Relaxed structures from a DFT study of interstitial H in amorphous InGaZnO4 of low density (4.75 g/cm³)

They can include metastable forms and reference structures, such as a clean host or a free molecule. Learned potentials proposed many of the starting structures, and made any amorphous part.

A periodic cell (24 Ga, 1 H, 24 In, 96 O and 24 Zn atoms, charge +1), relaxed in r2SCAN:
169
Lattice="13.7055 0 0 0 13.7055 0 0 0 13.7055" pbc="T T T"
O 2.21 12.673 0.026
Zn 12.087 11.449 0.068
O 7.498 8.209 0.174
Zn 1.066 10.866 0.248
O 13.098 1.003 0.371
Ga 7.615 6.369 0.398
Ga 3.109 8.311 0.381
O 4.853 7.966 0.671
Ga 10.334 7.524 0.838
In 3.967 11.468 0.812
O 10.36 11.644 0.8
O 11.766 6.331 0.944
O 8.466 0.54 1.002
Zn 3.695 2.058 0.988
O 6.277 5.22 0.958
O 5.859 10.644 1.017
In 10.334 4.457 1.136
In 0.039 6.92 1.121
O 5.528 2.284 1.246
O 2.131 7.054 1.249
O 2.497 9.952 1.18
O 9.156 6.166 1.315
In 1.034 0.14 1.392
O 13.522 12.016 1.394
Ga 6.384 8.927 1.552
Zn 12.225 1.939 1.737
O 8.745 3.211 1.945
Zn 4.987 6.417 1.902
O 2.237 1.698 2.106
Zn 6.753 3.657 2.057
O 10.593 8.729 2.13
O 11.844 3.699 2.249
O 13.489 8.698 2.25
In 9.714 10.591 2.377
Ga 9.114 1.504 2.522
O 7.817 9.773 2.56
O 3.888 12.324 2.706
O 10.84 0.945 2.777
O 0.549 5.715 2.844
O 3.799 5.324 2.938
Zn 1.575 9.142 2.888
Ga 2.284 6.307 3.023
O 6.031 7.722 2.99
Ga 12.021 8.761 3.356
In 13.262 11.805 3.465
O 1.201 13.343 3.512
O 13.314 1.867 3.568
In 13.325 4.086 3.679
O 11.562 10.593 3.682
O 6.295 3.804 3.888
O 2.553 7.883 3.919
Ga 2.475 12.021 3.855
O 1.252 10.695 3.975
In 1.723 1.616 4.13
O 8.986 11.59 4.142
O 8.401 1.206 4.223
Zn 5.067 12.725 4.203
Ga 7.556 10.314 4.269
Ga 11.857 1.001 4.364
Zn 4.822 4.837 4.479
O 1.385 3.573 4.75
Ga 5.918 7.883 4.81
O 12.226 12.982 4.825
O 5.795 0.688 4.948
O 11.854 8.031 4.955
O 6.449 11.63 4.978
Zn 10.725 11.769 5.081
In 7.219 2.683 5.237
O 12.156 4.878 5.194
In 7.878 13.184 5.261
O 3.383 12.469 5.364
O 7.303 8.981 5.462
O 4.648 8.996 5.596
O 5.695 6.269 5.651
O 11.335 1.796 5.926
O 2.905 1.744 6.001
In 12.912 6.699 5.966
In 2.74 8.285 6.003
In 10.692 3.791 6.072
O 3.884 4.429 6.171
O 1.236 6.816 6.174
Ga 4.666 1.166 6.306
Ga 2.297 3.568 6.343
O 8.682 3.485 6.474
O 9.774 12.656 6.51
Zn 5.966 10.002 6.642
Ga 3.026 11.615 6.932
O 5.941 2.423 7.029
O 2.022 10.017 6.999
Ga 4.644 5.856 7.098
Zn 10.768 0.488 7.282
O 7.261 13.371 7.342
O 3.43 7.06 7.713
O 4.656 11.105 7.667
O 4.488 0.064 7.763
O 1.405 4.087 7.843
O 10.676 4.771 7.905
Zn 8.684 11.953 7.882
Zn 7.547 1.392 8.125
O 13.061 6.51 8.051
O 7.191 10.746 8.068
In 1.478 6.188 8.194
O 1.927 12.424 8.213
Ga 5.831 12.433 8.171
O 9.469 1.501 8.351
Zn 9.261 3.562 8.448
Ga 5.39 3.201 8.662
O 5.23 5.032 8.679
In 2.737 0.632 8.789
O 0.8 1.336 8.954
Ga 11.86 5.581 9.049
In 1.376 10.463 8.962
H 3.958 10.497 9.004
O 11.604 13.493 9.031
Zn 0.269 3.133 9.111
O 3.877 2.426 9.366
O 6.866 2.506 9.586
Zn 13.587 13.468 9.555
Zn 7.703 10.032 9.753
O 3.349 10.284 9.76
O 9.046 11.826 9.845
O 13.327 11.445 9.89
Zn 10.379 1.134 10.025
O 12.674 4.2 9.998
O 6.201 12.721 9.969
O 2.122 6.138 10.187
O 0.643 8.905 10.184
In 11.148 11.832 10.219
O 9.479 3.439 10.345
In 4.138 5.79 10.359
O 11.255 6.697 10.421
O 8.626 8.449 10.354
O 11.324 9.79 10.718
O 3.213 0.07 10.793
Ga 7.807 12.912 10.799
O 5.152 7.474 10.912
Ga 10.32 8.235 10.935
Ga 8.051 2.57 11.034
Ga 13.16 9.926 11.089
O 8.73 0.753 11.247
Zn 11.255 3.517 11.205
In 4.323 9.386 11.323
O 6.466 9.816 11.309
Zn 4.812 12.807 11.344
O 11.63 1.661 11.363
In 4.208 2.167 11.436
Zn 1.369 7.47 11.392
O 4.646 4.206 11.64
O 0.407 13.676 11.568
In 7.094 7.808 11.676
Ga 2.091 0.158 12.248
O 5.55 0.723 12.198
O 7.518 5.911 12.307
O 2.699 8.584 12.339
O 11.335 12.757 12.253
Ga 12.587 0.549 12.371
In 11.894 6.163 12.396
O 4.478 11.288 12.465
O 7.78 12.258 12.521
O 7.396 2.994 12.65
Zn 6.183 4.531 12.708
O 0.065 6.905 12.702
O 10.464 7.804 12.737
O 13.339 10.356 12.836
O 11.012 4.369 12.876
Zn 6.503 10.889 12.944
O 2.799 1.739 12.955
In 9.495 13.08 13.326
In 6.805 1.304 13.693

A periodic cell (24 Ga, 1 H, 24 In, 96 O and 24 Zn atoms, charge +1), relaxed in HSE06:
169
Lattice="13.7055 0 0 0 13.7055 0 0 0 13.7055" pbc="T T T"
O 2.205 12.696 0.028
Zn 12.084 11.444 0.082
O 7.48 8.207 0.166
Zn 1.069 10.9 0.234
O 13.097 1.002 0.388
Ga 7.625 6.376 0.39
Ga 3.111 8.317 0.376
O 4.847 7.977 0.69
Ga 10.357 7.524 0.85
In 3.969 11.456 0.811
O 10.35 11.607 0.819
O 11.78 6.336 0.947
O 8.461 0.546 0.979
Zn 3.687 2.074 0.981
O 6.293 5.23 0.956
O 5.855 10.642 1.016
In 10.342 4.46 1.137
In 0.051 6.9 1.127
O 5.529 2.287 1.229
O 2.493 9.959 1.157
O 9.171 6.165 1.29
O 2.13 7.082 1.263
In 1.03 0.142 1.395
O 13.518 12.024 1.402
Ga 6.385 8.93 1.555
Zn 12.229 1.952 1.753
O 8.755 3.204 1.926
Zn 5.003 6.425 1.903
O 2.234 1.691 2.102
Zn 6.754 3.66 2.055
O 10.587 8.706 2.165
O 11.843 3.717 2.254
O 13.479 8.651 2.28
In 9.723 10.565 2.402
Ga 9.107 1.501 2.515
O 7.817 9.785 2.557
O 3.878 12.32 2.692
O 10.833 0.963 2.783
O 0.579 5.671 2.808
O 3.811 5.346 2.945
Zn 1.566 9.138 2.885
Ga 2.29 6.311 3.021
O 6.037 7.735 3
Ga 12.019 8.748 3.385
In 13.26 11.81 3.464
O 1.197 13.358 3.509
O 13.303 1.883 3.576
In 13.311 4.106 3.689
O 11.58 10.585 3.686
Ga 2.468 12.036 3.845
O 6.305 3.787 3.889
O 2.522 7.877 3.938
O 1.248 10.712 3.945
In 1.71 1.634 4.111
O 8.38 1.189 4.209
O 9.001 11.565 4.155
Zn 5.064 12.721 4.193
Ga 7.558 10.307 4.269
Ga 11.854 1.009 4.367
Zn 4.84 4.832 4.476
O 1.357 3.569 4.755
Ga 5.927 7.872 4.82
O 12.221 12.986 4.807
O 5.792 0.68 4.946
O 6.463 11.637 4.946
O 11.842 8.038 4.99
Zn 10.735 11.758 5.094
In 7.229 2.678 5.233
O 12.149 4.893 5.204
In 7.878 13.173 5.253
O 3.38 12.446 5.354
O 7.303 8.981 5.462
O 4.649 8.961 5.619
O 5.715 6.258 5.66
O 11.334 1.808 5.923
O 2.915 1.756 5.95
In 12.882 6.712 6.009
In 2.73 8.283 6.009
In 10.695 3.799 6.08
O 3.874 4.438 6.154
O 1.195 6.86 6.204
Ga 4.662 1.167 6.291
Ga 2.299 3.565 6.324
O 8.691 3.488 6.446
O 9.767 12.658 6.509
Zn 5.964 9.976 6.66
Ga 3.03 11.607 6.928
O 5.936 2.422 7.013
O 2.025 10.014 7.004
Ga 4.643 5.85 7.089
Zn 10.756 0.494 7.282
O 7.256 13.363 7.334
O 3.418 7.043 7.687
O 4.661 11.112 7.663
O 4.477 0.069 7.752
O 1.42 4.088 7.83
O 10.668 4.785 7.904
Zn 8.679 11.941 7.88
Zn 7.555 1.387 8.11
O 13.058 6.492 8.075
O 7.192 10.732 8.073
In 1.478 6.18 8.186
O 1.943 12.411 8.216
Ga 5.826 12.44 8.169
O 9.471 1.521 8.339
Zn 9.256 3.578 8.453
Ga 5.393 3.195 8.652
O 5.204 5.022 8.674
In 2.748 0.608 8.813
O 0.825 1.329 8.959
In 1.382 10.465 8.959
H 3.959 10.491 8.997
Zn 0.29 3.133 9.1
Ga 11.853 5.569 9.066
O 11.588 13.492 9.053
O 3.905 2.398 9.38
O 6.896 2.545 9.547
Zn 13.571 13.486 9.564
O 3.356 10.267 9.746
Zn 7.711 10.017 9.755
O 9.055 11.82 9.843
O 13.322 11.451 9.882
Zn 10.365 1.147 10.03
O 12.668 4.177 9.986
O 6.202 12.722 9.966
O 2.137 6.147 10.168
O 0.651 8.929 10.193
In 11.146 11.837 10.233
O 9.494 3.424 10.351
In 4.141 5.792 10.357
O 11.259 6.693 10.44
O 8.634 8.441 10.375
O 11.327 9.797 10.711
O 3.202 0.06 10.807
Ga 7.813 12.903 10.789
O 5.156 7.472 10.894
Ga 10.331 8.236 10.948
Ga 8.051 2.569 11.015
Ga 13.161 9.946 11.082
O 8.7 0.756 11.21
Zn 11.266 3.51 11.23
In 4.327 9.384 11.309
O 6.459 9.801 11.307
O 11.61 1.651 11.39
In 4.204 2.182 11.444
Zn 1.371 7.468 11.389
Zn 4.816 12.819 11.356
O 4.638 4.217 11.64
O 0.391 13.693 11.582
In 7.086 7.803 11.667
Ga 2.077 0.176 12.249
O 5.537 0.743 12.208
O 7.514 5.922 12.303
O 2.731 8.562 12.329
O 11.31 12.758 12.277
Ga 12.572 0.549 12.393
In 11.904 6.176 12.41
O 4.481 11.285 12.468
O 7.789 12.246 12.508
O 7.381 2.994 12.62
Zn 6.184 4.54 12.705
O 0.08 6.878 12.713
O 10.498 7.826 12.752
O 13.34 10.373 12.827
O 2.793 1.758 12.939
O 11.03 4.39 12.889
Zn 6.503 10.88 12.941
In 9.478 13.031 13.36
In 6.807 1.324 13.68

A periodic cell (24 Ga, 24 In, 96 O and 24 Zn atoms), relaxed in r2SCAN:
168
Lattice="13.7055 0 0 0 13.7055 0 0 0 13.7055" pbc="T T T"
Zn 12.084 11.412 0.023
O 2.186 12.7 0.008
In 6.961 1.48 0.089
O 7.512 8.232 0.174
Zn 1.083 10.89 0.237
O 13.099 1.025 0.354
Ga 7.617 6.401 0.375
Ga 3.13 8.311 0.386
O 4.867 7.963 0.702
O 10.322 11.562 0.702
Ga 10.353 7.491 0.847
In 3.975 11.486 0.808
O 8.57 0.498 0.956
Zn 3.733 2.056 1.009
O 6.287 5.247 0.962
O 11.776 6.287 0.95
O 5.859 10.647 1.04
In 10.317 4.413 1.103
In 0.047 6.907 1.113
O 2.502 9.954 1.166
O 5.558 2.319 1.291
O 9.155 6.133 1.29
O 2.137 7.072 1.274
In 1.022 0.149 1.383
O 13.504 12.019 1.372
Ga 6.401 8.94 1.556
Zn 12.217 1.92 1.739
O 8.729 3.14 1.9
Zn 5.002 6.432 1.933
O 2.245 1.708 2.093
Zn 6.774 3.725 2.097
O 10.594 8.699 2.141
O 11.791 3.665 2.283
O 13.493 8.677 2.253
In 9.728 10.584 2.349
Ga 9.154 1.443 2.508
O 7.838 9.765 2.567
O 3.888 12.362 2.692
O 10.876 0.899 2.803
O 0.563 5.693 2.827
Zn 1.589 9.136 2.869
O 3.815 5.334 2.966
Ga 2.29 6.309 3.037
O 6.063 7.725 3.008
Ga 12.026 8.751 3.358
In 13.276 11.794 3.443
O 1.199 13.351 3.49
O 13.329 1.866 3.569
In 13.323 4.08 3.663
O 11.579 10.587 3.661
Ga 2.485 12.038 3.847
O 6.352 3.862 3.924
O 2.542 7.885 3.938
O 1.274 10.699 3.949
In 1.741 1.62 4.123
O 9.035 11.572 4.136
O 8.407 1.175 4.194
Zn 5.072 12.769 4.205
Ga 7.568 10.336 4.264
Ga 11.894 0.98 4.385
Zn 4.853 4.862 4.506
O 1.397 3.585 4.727
Ga 5.944 7.892 4.825
O 12.27 12.961 4.838
O 5.784 0.758 4.931
O 6.488 11.694 4.905
O 11.864 8.03 4.963
Zn 10.752 11.766 5.086
In 7.214 2.63 5.225
O 12.166 4.88 5.181
In 7.945 13.168 5.287
O 3.37 12.519 5.351
O 7.318 9.013 5.472
O 4.67 8.973 5.62
O 5.732 6.279 5.684
O 11.368 1.787 5.938
O 2.904 1.77 6.006
In 10.702 3.776 6.038
In 12.915 6.695 5.981
In 2.749 8.311 6.021
O 3.881 4.464 6.179
O 1.236 6.84 6.191
Ga 4.673 1.184 6.313
Ga 2.297 3.593 6.327
O 8.705 3.426 6.452
O 9.794 12.684 6.503
Zn 6.01 9.967 6.706
Ga 3.072 11.636 6.942
O 5.956 2.449 7.032
O 2.058 10.036 7.029
Ga 4.654 5.884 7.115
Zn 10.8 0.497 7.318
O 7.285 13.414 7.344
O 4.721 11.154 7.523
O 3.429 7.074 7.735
O 4.504 0.097 7.763
O 1.389 4.1 7.819
O 10.692 4.771 7.862
Zn 8.746 12.013 7.967
O 13.059 6.489 8.065
O 7.209 10.811 8.111
Ga 5.88 12.404 8.148
Zn 7.564 1.405 8.165
In 1.481 6.198 8.202
O 1.944 12.473 8.191
O 9.489 1.508 8.402
Zn 9.3 3.548 8.425
Ga 5.395 3.212 8.65
In 2.732 0.688 8.728
O 5.249 5.041 8.682
O 0.785 1.346 8.908
Ga 11.849 5.556 9.048
In 1.516 10.495 9.026
O 11.64 13.488 9.038
Zn 0.254 3.135 9.076
O 3.87 2.46 9.348
Zn 13.618 13.455 9.538
O 6.808 2.466 9.647
O 9.188 11.75 9.816
Zn 7.807 10.259 9.902
O 13.393 11.432 9.91
O 12.638 4.149 9.987
O 3.313 10.623 10.029
O 5.965 12.674 9.983
Zn 10.273 0.925 10.077
O 2.12 6.068 10.191
O 0.725 8.863 10.162
In 11.205 11.735 10.157
O 9.419 3.599 10.321
In 4.136 5.728 10.375
O 11.24 6.651 10.426
O 8.66 8.529 10.389
O 11.427 9.703 10.715
O 3.213 0.129 10.773
Zn 4.204 12.169 10.773
O 5.153 7.427 10.869
Ga 10.342 8.219 10.945
Ga 8.06 2.677 11.047
Ga 13.244 9.88 11.077
Zn 11.194 3.461 11.162
In 4.277 9.307 11.238
Ga 7.04 13.437 11.211
O 8.578 0.813 11.257
O 6.421 9.807 11.292
In 4.32 2.065 11.377
Zn 1.371 7.409 11.394
O 11.425 1.597 11.458
O 0.412 0.083 11.551
O 4.678 4.138 11.631
In 7.102 7.844 11.628
Ga 2.102 0.204 12.248
O 5.829 0.8 12.174
O 11.37 12.703 12.222
O 7.491 5.953 12.287
O 2.726 8.459 12.338
Ga 12.551 0.54 12.362
In 11.89 6.114 12.393
O 4.441 11.253 12.493
O 7.659 12.283 12.51
O 7.497 3.138 12.696
Zn 6.165 4.575 12.713
O 0.067 6.842 12.7
O 10.488 7.764 12.747
O 13.38 10.323 12.831
O 2.947 1.715 12.948
O 11.036 4.309 12.866
Zn 6.408 10.889 12.917
In 9.457 12.983 13.175

A periodic cell (24 Ga, 24 In, 96 O and 24 Zn atoms), relaxed in HSE06:
168
Lattice="13.7055 0 0 0 13.7055 0 0 0 13.7055" pbc="T T T"
Zn 12.081 11.413 0.037
O 2.179 12.722 0.01
In 6.96 1.49 0.071
O 7.499 8.228 0.17
Zn 1.084 10.922 0.228
O 13.095 1.022 0.372
Ga 7.626 6.406 0.368
Ga 3.133 8.314 0.382
O 4.863 7.978 0.724
O 10.314 11.536 0.729
In 3.98 11.469 0.813
O 8.56 0.507 0.941
Ga 10.374 7.493 0.855
Zn 3.724 2.074 1.003
O 6.302 5.256 0.962
O 11.791 6.295 0.953
O 5.861 10.647 1.039
In 10.326 4.419 1.106
In 0.06 6.886 1.119
O 2.499 9.958 1.145
O 5.561 2.319 1.268
O 9.171 6.134 1.266
O 2.137 7.095 1.287
In 1.019 0.154 1.385
O 13.5 12.029 1.38
Ga 6.406 8.944 1.559
Zn 12.22 1.934 1.758
O 8.742 3.137 1.883
Zn 5.02 6.442 1.936
O 2.239 1.707 2.089
Zn 6.778 3.723 2.091
O 10.595 8.681 2.168
O 11.796 3.687 2.281
O 13.488 8.629 2.284
In 9.741 10.558 2.377
Ga 9.145 1.444 2.502
O 7.841 9.777 2.567
O 3.88 12.366 2.674
O 10.867 0.923 2.812
O 0.593 5.651 2.792
Zn 1.583 9.133 2.868
O 3.828 5.356 2.972
Ga 2.297 6.311 3.036
O 6.07 7.74 3.02
Ga 12.028 8.736 3.384
In 13.278 11.801 3.442
O 1.196 13.37 3.484
O 13.315 1.885 3.579
In 13.305 4.102 3.675
O 11.605 10.576 3.666
Ga 2.482 12.059 3.833
O 6.369 3.851 3.921
O 1.276 10.719 3.917
O 2.513 7.876 3.958
In 1.724 1.643 4.104
O 8.385 1.156 4.18
O 9.06 11.535 4.158
Zn 5.072 12.79 4.188
Ga 7.566 10.335 4.263
Ga 11.89 0.987 4.389
Zn 4.874 4.857 4.502
O 1.365 3.588 4.731
Ga 5.951 7.881 4.837
O 6.512 11.726 4.849
O 12.266 12.964 4.82
O 5.762 0.781 4.918
O 11.845 8.031 4.993
Zn 10.773 11.744 5.105
In 7.206 2.614 5.219
O 12.148 4.893 5.191
O 3.369 12.506 5.338
In 7.971 13.153 5.278
O 7.308 9.022 5.474
O 5.752 6.268 5.694
O 4.668 8.929 5.651
O 11.365 1.797 5.937
O 2.901 1.785 5.957
In 10.693 3.78 6.044
In 12.877 6.705 6.024
In 2.735 8.306 6.03
O 3.867 4.476 6.155
O 1.188 6.885 6.222
Ga 4.656 1.193 6.299
Ga 2.294 3.594 6.308
O 8.704 3.411 6.429
O 9.797 12.682 6.504
Zn 5.999 9.93 6.739
Ga 3.074 11.633 6.93
O 5.941 2.45 7.019
O 2.065 10.034 7.036
Ga 4.65 5.876 7.104
Zn 10.793 0.503 7.323
O 7.286 13.407 7.326
O 4.73 11.171 7.497
O 4.492 0.105 7.747
O 3.413 7.053 7.71
O 1.4 4.102 7.807
O 10.677 4.785 7.856
Zn 8.742 11.991 7.96
Zn 7.572 1.4 8.147
O 13.052 6.47 8.086
O 7.201 10.802 8.119
Ga 5.879 12.411 8.139
In 1.476 6.189 8.194
O 1.964 12.459 8.196
O 9.493 1.522 8.399
Zn 9.296 3.561 8.432
Ga 5.395 3.204 8.644
O 5.218 5.028 8.674
In 2.745 0.661 8.756
O 0.813 1.338 8.918
In 1.533 10.494 9.028
Zn 0.274 3.132 9.066
Ga 11.838 5.54 9.062
O 11.631 13.485 9.058
O 3.892 2.43 9.365
O 6.836 2.5 9.607
Zn 13.605 13.471 9.551
O 9.214 11.713 9.796
Zn 7.821 10.238 9.899
O 13.393 11.435 9.905
O 12.629 4.123 9.97
O 3.329 10.605 10.027
O 5.958 12.688 9.974
Zn 10.264 0.933 10.085
O 2.134 6.075 10.172
O 0.74 8.886 10.178
In 11.211 11.733 10.164
O 9.43 3.596 10.33
In 4.138 5.73 10.37
O 11.247 6.642 10.444
O 8.67 8.51 10.402
O 11.436 9.703 10.711
O 3.204 0.115 10.79
O 5.165 7.424 10.837
Zn 4.205 12.158 10.784
Ga 8.058 2.68 11.029
Ga 10.356 8.216 10.952
Ga 13.249 9.897 11.075
O 8.55 0.822 11.221
Zn 11.2 3.458 11.185
In 4.288 9.294 11.227
Ga 7.028 13.449 11.207
O 6.422 9.791 11.296
In 4.308 2.079 11.39
Zn 1.376 7.403 11.394
O 11.414 1.593 11.476
O 0.392 0.097 11.568
O 4.669 4.149 11.63
In 7.101 7.835 11.614
O 5.823 0.818 12.166
O 11.341 12.708 12.247
Ga 2.087 0.219 12.25
O 7.485 5.962 12.285
O 2.767 8.422 12.329
Ga 12.533 0.543 12.383
In 11.9 6.126 12.408
O 4.437 11.24 12.504
O 7.655 12.293 12.501
O 7.481 3.133 12.672
Zn 6.165 4.581 12.713
O 0.081 6.818 12.712
O 10.516 7.781 12.758
O 13.382 10.343 12.824
O 2.935 1.733 12.937
O 11.056 4.328 12.88
Zn 6.407 10.888 12.914
In 9.44 12.94 13.215

A periodic cell (24 Ga, 1 H, 24 In, 96 O and 24 Zn atoms, charge +1), relaxed in r2SCAN:
169
Lattice="13.7055 0 0 0 13.7055 0 0 0 13.7055" pbc="T T T"
O 2.193 12.696 0.015
In 6.935 1.466 0.086
Zn 12.071 11.432 0.051
O 7.505 8.238 0.172
Zn 1.061 10.882 0.282
O 13.093 1.022 0.366
Ga 7.617 6.405 0.383
Ga 3.105 8.318 0.398
O 4.854 7.983 0.665
O 10.31 11.579 0.718
Ga 10.345 7.507 0.846
In 3.958 11.479 0.806
O 11.769 6.304 0.949
O 8.548 0.503 0.965
Zn 3.719 2.068 1.007
O 6.279 5.257 0.96
O 5.847 10.664 1.016
In 10.316 4.426 1.113
In 0.036 6.916 1.12
O 2.493 9.956 1.188
O 5.542 2.331 1.276
O 9.153 6.147 1.301
O 2.127 7.063 1.265
In 1.015 0.147 1.396
O 13.501 12.026 1.397
Ga 6.389 8.951 1.549
Zn 12.212 1.933 1.742
O 8.724 3.153 1.901
Zn 4.987 6.445 1.91
O 2.235 1.709 2.087
Zn 6.768 3.728 2.09
O 10.584 8.713 2.143
O 11.79 3.677 2.288
O 13.486 8.688 2.259
In 9.712 10.593 2.357
Ga 9.147 1.456 2.509
O 7.809 9.791 2.567
O 3.899 12.352 2.692
O 10.868 0.909 2.8
O 0.557 5.698 2.832
O 3.812 5.33 2.941
Zn 1.571 9.128 2.9
Ga 2.286 6.3 3.03
O 6.021 7.752 2.995
Ga 12.014 8.763 3.363
In 13.274 11.8 3.471
O 1.216 13.346 3.507
O 13.328 1.865 3.565
In 13.323 4.082 3.67
O 11.566 10.601 3.665
Ga 2.494 12.025 3.842
O 6.338 3.851 3.916
O 2.562 7.877 3.929
O 1.272 10.698 3.972
In 1.736 1.622 4.12
O 9.011 11.583 4.141
O 8.409 1.186 4.201
Zn 5.096 12.746 4.184
Ga 7.563 10.332 4.279
Ga 11.885 0.99 4.382
Zn 4.839 4.858 4.485
O 1.4 3.58 4.735
Ga 5.923 7.907 4.815
O 12.262 12.973 4.85
O 5.798 0.727 4.925
O 11.876 8.054 4.975
O 6.47 11.664 4.979
Zn 10.738 11.779 5.084
In 7.224 2.648 5.224
O 12.17 4.887 5.187
O 3.408 12.461 5.348
In 7.927 13.179 5.287
O 7.316 8.993 5.469
O 4.664 9.011 5.629
O 5.7 6.291 5.657
O 11.365 1.8 5.936
O 2.91 1.745 6.01
In 10.7 3.789 6.042
In 12.914 6.702 5.982
In 2.757 8.284 6.011
O 3.892 4.441 6.17
O 1.241 6.826 6.18
Ga 4.683 1.165 6.3
Ga 2.308 3.574 6.33
O 8.701 3.441 6.464
O 9.783 12.699 6.499
Zn 6.016 9.97 6.704
Ga 3.064 11.617 6.919
O 5.957 2.422 7.029
O 2.06 10.012 7.037
Ga 4.655 5.865 7.103
Zn 10.796 0.508 7.31
O 7.281 13.416 7.354
O 4.491 0.029 7.722
O 3.44 7.065 7.729
O 4.655 11.073 7.695
O 1.417 4.085 7.832
O 10.696 4.789 7.864
Zn 8.746 12.021 7.959
O 13.076 6.499 8.068
O 7.188 10.82 8.094
Ga 5.886 12.402 8.144
Zn 7.582 1.416 8.156
In 1.491 6.183 8.191
O 1.968 12.429 8.207
O 9.497 1.524 8.399
Zn 9.305 3.571 8.432
Ga 5.402 3.195 8.646
In 2.737 0.665 8.724
O 5.243 5.021 8.672
O 0.797 1.335 8.907
Ga 11.863 5.561 9.047
In 1.418 10.503 8.975
H 4.033 10.587 9.009
O 11.625 13.489 9.045
Zn 0.262 3.128 9.076
O 3.89 2.407 9.345
O 6.811 2.456 9.648
Zn 13.578 13.496 9.574
O 9.166 11.746 9.807
Zn 7.817 10.252 9.888
O 3.484 10.528 9.87
O 13.387 11.453 9.921
O 12.647 4.148 9.98
O 5.978 12.655 9.984
Zn 10.28 0.956 10.076
O 2.131 6.095 10.186
O 0.765 8.93 10.201
In 11.18 11.748 10.171
O 9.425 3.603 10.328
In 4.141 5.717 10.364
O 11.26 6.662 10.425
O 8.675 8.527 10.364
O 11.432 9.717 10.716
O 3.19 0.074 10.77
O 5.184 7.399 10.879
Ga 10.356 8.224 10.937
Zn 4.279 12.214 10.868
Ga 8.062 2.685 11.048
Ga 13.237 9.909 11.109
Zn 11.205 3.476 11.168
Ga 7.071 13.436 11.198
O 8.589 0.819 11.261
In 4.335 9.25 11.337
O 6.443 9.794 11.297
O 11.442 1.611 11.449
In 4.333 2.058 11.379
Zn 1.368 7.408 11.398
O 0.4 0.086 11.565
O 4.682 4.131 11.618
In 7.15 7.822 11.618
O 5.813 0.75 12.168
O 11.358 12.712 12.229
Ga 2.09 0.205 12.255
O 7.512 5.939 12.297
O 2.703 8.498 12.341
Ga 12.54 0.549 12.378
In 11.884 6.125 12.4
O 4.397 11.174 12.469
O 7.669 12.275 12.499
O 7.462 3.12 12.687
Zn 6.159 4.581 12.716
O 0.055 6.882 12.7
O 10.467 7.77 12.741
O 2.952 1.71 12.933
O 11.038 4.317 12.873
O 13.366 10.344 12.857
Zn 6.441 10.877 12.92
In 9.452 12.999 13.192
